Relaxed surfaces of MgZr3 (Pm-3m)

Miller indices refer to the conventional cell with roughly a = 4.5 Å. A slab's termination, or an adsorbate's site, needn't be the most stable one. Unless it was free, the lattice is the bulk crystal's, which may come from another functional.

A (111) slab with Mg8 beyond the crystal's formula (Mg12Zr12), relaxed in r2SCAN:
24
Lattice="6.3348 0 0 3.1674 5.4861 0 0 0 27.9308" pbc="T T F"
Mg 0 0 7.482
Mg 4.762 2.749 7.483
Mg 7.907 2.749 7.483
Mg 6.335 5.473 7.483
Mg 6.335 3.657 10.077
Zr 1.595 0.921 10.155
Zr 4.74 0.921 10.155
Zr 3.167 3.645 10.155
Zr 6.335 1.824 12.639
Zr 4.747 4.574 12.639
Zr 7.922 4.574 12.639
Mg 3.167 1.829 12.689
Mg 0 0 15.242
Zr 3.167 0.005 15.292
Zr 1.588 2.741 15.292
Zr 4.747 2.741 15.292
Zr 1.573 0.908 17.776
Zr 4.762 0.908 17.776
Zr 3.167 3.67 17.776
Mg 6.335 3.657 17.853
Mg 3.167 1.829 20.449
Mg 6.335 1.842 20.448
Mg 4.762 4.565 20.448
Mg 7.907 4.565 20.448

A (111) slab with Mg8 beyond the crystal's formula (Mg14Zr18), relaxed in r2SCAN:
32
Lattice="6.3348 0 0 0 10.9721 0 0 0 22.7585" pbc="T T F"
Mg 3.167 5.475 7.418
Mg 1.514 8.189 7.49
Mg 4.821 8.189 7.49
Mg 0 10.916 7.513
Zr 1.65 2.758 7.553
Zr 4.684 2.758 7.553
Zr 0 5.23 7.643
Mg 3.167 10.913 7.624
Zr 0 1.908 9.948
Mg 0 7.299 10.029
Mg 3.167 1.824 10.094
Zr 1.612 4.555 10.09
Zr 4.722 4.555 10.09
Zr 3.167 7.482 10.065
Zr 1.526 10.06 10.246
Zr 4.809 10.06 10.246
Zr 1.642 6.399 12.512
Zr 4.693 6.399 12.512
Zr 1.555 0.931 12.668
Zr 4.78 0.931 12.668
Mg 0 3.662 12.664
Zr 0 8.976 12.694
Mg 3.167 9.16 12.73
Zr 3.167 3.578 12.81
Zr 3.167 0.256 15.115
Mg 0 5.545 15.135
Zr 1.517 2.728 15.206
Zr 4.818 2.728 15.206
Mg 3.167 5.542 15.245
Mg 0 0.011 15.34
Mg 1.654 8.269 15.268
Mg 4.681 8.269 15.268

A (111) slab with Mg6Zr2 beyond the crystal's formula (Mg10Zr14), relaxed in r2SCAN:
24
Lattice="6.3348 0 0 3.1674 5.4861 0 0 0 27.9308" pbc="T T F"
Mg 6.335 1.797 7.512
Mg 4.727 4.582 7.517
Mg 7.943 4.582 7.517
Zr 3.167 1.825 7.793
Mg 6.335 3.66 10.028
Zr 1.666 0.965 10.193
Zr 4.668 0.965 10.193
Zr 3.167 3.565 10.193
Zr 6.335 1.857 12.595
Zr 4.777 4.561 12.595
Zr 7.892 4.561 12.595
Mg 3.167 1.831 12.765
Mg 3.167 5.484 15.166
Zr 4.777 2.753 15.336
Zr 7.892 2.753 15.336
Zr 6.335 5.458 15.336
Zr 1.501 0.864 17.738
Zr 4.834 0.864 17.738
Zr 3.167 3.75 17.738
Mg 6.335 3.655 17.903
Zr 6.335 0.004 20.138
Mg 3.167 0.032 20.419
Mg 1.608 2.733 20.414
Mg 4.727 2.733 20.414
